Relaxed surfaces of Ga8BiAs7 (F-43m)

Miller indices refer to the conventional cell with roughly a = 11.7 Å. A slab's termination, or an adsorbate's site, needn't be the most stable one. Unless it was free, the lattice is the bulk crystal's, which may come from another functional.

A (100) slab with AsBi3Ga14 beyond the crystal's formula (22 As, 6 Bi and 38 Ga atoms, net moment 1.8 μB), relaxed in r2SCAN+rVV10:
66
Lattice="11.4621 0 0 0 11.4621 0 0 0 28.9315" pbc="T T F"
Ga 9.469 1.856 7.955
Bi 6.09 5.373 8.13
Bi 11.442 11.411 8.127
Ga 8.177 3.698 8.724
Ga 10.826 7.178 9.4
Ga 10.046 4.754 10.047
Ga 10.213 9.766 10.031
Ga 1.733 7.552 10.136
Ga 4.615 4.453 10.224
Ga 0.944 1.16 10.294
Ga 7.637 1.812 10.329
Ga 6.89 6.799 10.274
Ga 3.449 9.307 10.621
As 11.372 3.028 11.448
As 5.676 8.571 11.447
As 8.703 11.34 11.449
As 2.782 0.071 11.514
As 2.94 5.748 11.498
As 5.797 2.851 11.657
As 8.543 5.798 11.739
As 0.112 8.703 11.81
Ga 7.203 9.957 12.819
Ga 10.031 1.491 12.932
Ga 1.523 4.23 12.857
Ga 4.203 1.51 12.958
Ga 4.319 7.154 13.018
Ga 9.933 7.346 13.04
Ga 7.181 4.311 13.136
Ga 1.493 10.184 13.193
As 2.823 2.862 14.425
As 8.498 8.68 14.446
As 0 0.18 14.466
As 8.639 2.862 14.506
Bi 0 5.724 14.466
As 5.731 5.76 14.466
As 2.964 8.68 14.485
Bi 5.731 11.42 14.466
Ga 9.969 10.184 15.738
Ga 4.281 4.311 15.795
Ga 7.143 7.154 15.914
Ga 1.529 7.346 15.892
Ga 1.431 1.491 15.999
Ga 7.26 1.51 15.974
Ga 9.94 4.23 16.075
Ga 4.259 9.957 16.113
As 11.35 8.703 17.121
As 2.919 5.798 17.193
As 5.665 2.851 17.275
As 8.68 0.071 17.418
As 8.522 5.748 17.434
As 0.09 3.028 17.483
As 5.786 8.571 17.484
As 2.759 11.34 17.483
Ga 8.013 9.307 18.31
Ga 10.518 1.16 18.638
Ga 3.825 1.812 18.603
Ga 6.847 4.453 18.708
Ga 4.572 6.799 18.658
Ga 9.729 7.552 18.795
Ga 1.416 4.754 18.885
Ga 1.249 9.766 18.901
Ga 0.636 7.178 19.532
Ga 3.285 3.698 20.207
Bi 5.372 5.373 20.801
Bi 0.02 11.411 20.804
Ga 1.994 1.856 20.977

A (110) slab (21 As, 3 Bi and 24 Ga atoms), relaxed in r2SCAN+rVV10:
48
Lattice="8.1049 0 0 0 11.4621 0 0 0 26.6179" pbc="T T F"
As 2.014 8.57 7.086
As 6.091 8.57 7.086
Ga 0 9.693 7.685
Ga 4.052 9.626 7.768
Bi 4.052 5.425 8.679
As 0 5.698 9.038
Ga 1.991 7.096 9.152
Ga 6.114 7.096 9.152
As 0 0.111 9.251
As 4.052 0.096 9.31
Ga 2.024 1.312 9.833
Ga 6.081 1.312 9.833
Ga 4.052 4.549 11.189
Ga 0 4.599 11.185
As 2.071 8.571 11.196
As 6.034 8.571 11.196
Ga 0 9.871 11.178
As 2.025 3.118 11.378
As 6.08 3.118 11.378
Ga 4.052 10.033 11.363
As 4.052 0.108 13.309
Ga 2.104 1.604 13.309
Ga 6.001 1.604 13.309
As 4.052 5.849 13.309
As 0 5.866 13.309
Ga 2.027 7.276 13.309
Ga 6.078 7.276 13.309
Bi 0 11.458 13.309
As 2.025 3.118 15.24
As 6.08 3.118 15.24
Ga 4.052 10.033 15.255
Ga 4.052 4.549 15.429
Ga 0 4.599 15.433
As 2.071 8.571 15.421
As 6.034 8.571 15.421
Ga 0 9.871 15.44
Ga 2.024 1.312 16.785
Ga 6.081 1.312 16.785
As 4.052 0.096 17.308
As 0 0.111 17.367
Ga 1.991 7.096 17.466
Ga 6.114 7.096 17.466
As 0 5.698 17.58
Bi 4.052 5.425 17.939
Ga 4.052 9.626 18.85
Ga 0 9.693 18.933
As 2.014 8.57 19.532
As 6.091 8.57 19.532

A (110) slab (42 As, 6 Bi and 48 Ga atoms), relaxed in r2SCAN+rVV10 with the first 48 atoms held:
96
Lattice="11.4621 0 0 0 16.2099 0 0 0 26.6174" pbc="T T F"
Ga 4.226 4.052 11.282
Ga 4.226 12.157 11.282
Ga 4.303 0 11.377
As 2.866 2.026 11.384
As 8.597 2.026 11.384
Ga 10.034 4.052 11.391
As 2.866 6.079 11.384
As 8.597 6.078 11.384
Ga 4.303 8.105 11.377
As 2.866 10.131 11.384
As 8.597 10.131 11.384
Ga 10.034 12.157 11.391
As 2.866 14.184 11.384
As 8.597 14.183 11.384
Ga 9.957 0 11.486
Ga 9.957 8.105 11.486
As 0 0 13.41
As 5.731 0 13.41
Ga 7.236 1.925 13.41
Ga 1.428 2.033 13.41
As 0 4.052 13.41
Bi 5.731 4.052 13.41
Ga 1.428 6.072 13.41
Ga 7.236 6.18 13.41
As 0 8.105 13.41
As 5.731 8.105 13.41
Ga 7.236 10.029 13.41
Ga 1.428 10.138 13.41
As 0 12.157 13.41
Bi 5.731 12.157 13.41
Ga 1.428 14.177 13.41
Ga 7.236 14.285 13.41
Ga 9.957 0 15.335
Ga 9.957 8.105 15.335
Ga 4.303 0 15.443
As 2.866 2.026 15.436
As 8.597 2.026 15.437
Ga 10.034 4.052 15.43
As 2.866 6.079 15.436
As 8.597 6.078 15.437
Ga 4.303 8.105 15.443
As 2.866 10.131 15.436
As 8.597 10.131 15.437
Ga 10.034 12.157 15.43
As 2.866 14.184 15.436
As 8.597 14.183 15.437
Ga 4.226 4.052 15.538
Ga 4.226 12.157 15.538
As 2.793 2.026 7.141
As 8.3 5.972 7.141
As 2.83 6.05 7.123
As 2.827 10.164 7.134
As 8.301 10.238 7.142
As 2.786 14.191 7.152
As 8.923 1.8 7.489
As 8.925 14.413 7.486
Ga 9.391 8.105 7.606
Ga 3.957 0.005 7.847
Ga 4.022 4.043 7.771
Ga 3.959 8.105 7.817
Ga 4.017 12.172 7.776
Ga 9.656 4.072 7.878
Ga 9.653 12.141 7.878
Bi 10.78 0.002 8.842
Bi 11.459 8.101 9.24
Ga 7.276 1.996 9.322
Ga 1.55 2.079 9.259
Ga 1.624 5.974 9.272
Ga 7.181 6.067 9.345
Ga 7.18 10.144 9.343
Ga 1.613 10.234 9.276
Ga 1.544 14.13 9.267
Ga 7.278 14.215 9.319
As 5.811 0 9.395
As 5.814 4.011 9.371
As 0.079 4.06 9.399
As 5.781 8.106 9.407
As 0.076 12.152 9.403
As 5.814 12.201 9.369
Ga 6.697 1.992 16.947
Ga 6.693 6.111 16.947
Ga 6.7 10.139 16.95
Ga 6.704 14.177 16.949
Ga 1.005 10.143 17.006
Ga 1.008 14.166 17.008
Ga 1.29 2.106 17.359
Ga 1.286 6.007 17.357
As 11.237 4.056 17.527
As 5.557 4.051 17.647
As 5.519 8.122 17.605
As 11.269 12.155 17.551
As 5.519 16.192 17.603
As 5.544 12.159 17.65
Bi 11.127 0.05 17.897
Bi 11.117 8.055 17.905
Ga 2.577 4.059 18.481

A (110) slab (35 As, 5 Bi and 40 Ga atoms), relaxed in r2SCAN+rVV10 with the first 32 atoms held:
80
Lattice="8.1049 0 0 0 11.4621 0 0 0 32.7978" pbc="T T F"
Ga 0 9.957 13.207
As 2.026 2.866 13.308
As 6.079 2.866 13.308
Ga 0 4.303 13.315
As 2.026 8.597 13.309
As 6.078 8.597 13.309
Ga 4.052 10.034 13.302
Ga 4.052 4.226 13.41
Bi 0 0 15.335
As 4.052 0 15.335
Ga 2.128 1.505 15.335
Ga 5.977 1.505 15.335
As 0 5.731 15.335
As 4.052 5.731 15.335
Ga 2.019 7.159 15.335
Ga 6.085 7.159 15.335
Ga 4.052 4.226 17.259
As 2.026 2.866 17.361
As 6.079 2.866 17.361
Ga 0 4.303 17.354
As 2.026 8.597 17.361
As 6.078 8.597 17.361
Ga 4.052 10.034 17.368
Ga 0 9.957 17.463
As 0 0 19.387
As 4.052 0 19.387
Ga 2.033 1.428 19.387
Ga 6.072 1.428 19.387
As 0 5.731 19.387
Bi 4.052 5.731 19.387
Ga 1.925 7.236 19.387
Ga 6.18 7.236 19.387
Bi 0 11.206 6.567
As 4.052 5.625 6.987
As 0 5.587 7.134
As 4.052 11.272 7.119
Ga 2.055 1.037 7.657
Ga 6.05 1.037 7.657
Ga 2.038 6.755 7.793
Ga 6.067 6.755 7.793
Ga 4.052 4.169 8.984
Ga 0 10.089 9.104
Ga 0 4.294 9.232
As 2.005 2.827 9.278
As 6.1 2.827 9.278
As 2.003 8.659 9.305
As 6.102 8.659 9.305
Ga 4.052 10.049 9.255
Bi 4.052 5.667 11.194
As 0 11.441 11.21
Ga 2.03 1.408 11.319
Ga 6.075 1.408 11.319
As 0 5.711 11.293
Ga 1.923 7.224 11.303
Ga 6.182 7.224 11.303
As 4.052 11.453 11.3
As 2.01 2.805 21.442
As 6.095 2.805 21.442
Ga 0 4.267 21.371
As 2.01 8.627 21.401
As 6.095 8.627 21.401
Ga 0 10.036 21.382
Ga 4.052 10.039 21.385
Ga 4.052 4.154 21.483
As 0 5.76 23.331
As 4.052 5.761 23.341
As 4.052 0.01 23.441
Ga 2.03 7.164 23.404
Ga 6.075 7.164 23.404
Ga 2.138 1.545 23.573
Ga 5.967 1.545 23.573
Bi 0 11.452 23.652
Ga 0 3.951 24.945
Ga 4.052 4.061 25.027
Ga 4.052 9.555 24.975
Ga 0 9.308 25.184
As 2.113 8.219 25.64
As 5.992 8.219 25.64
As 2.058 2.849 25.667
As 6.046 2.849 25.667
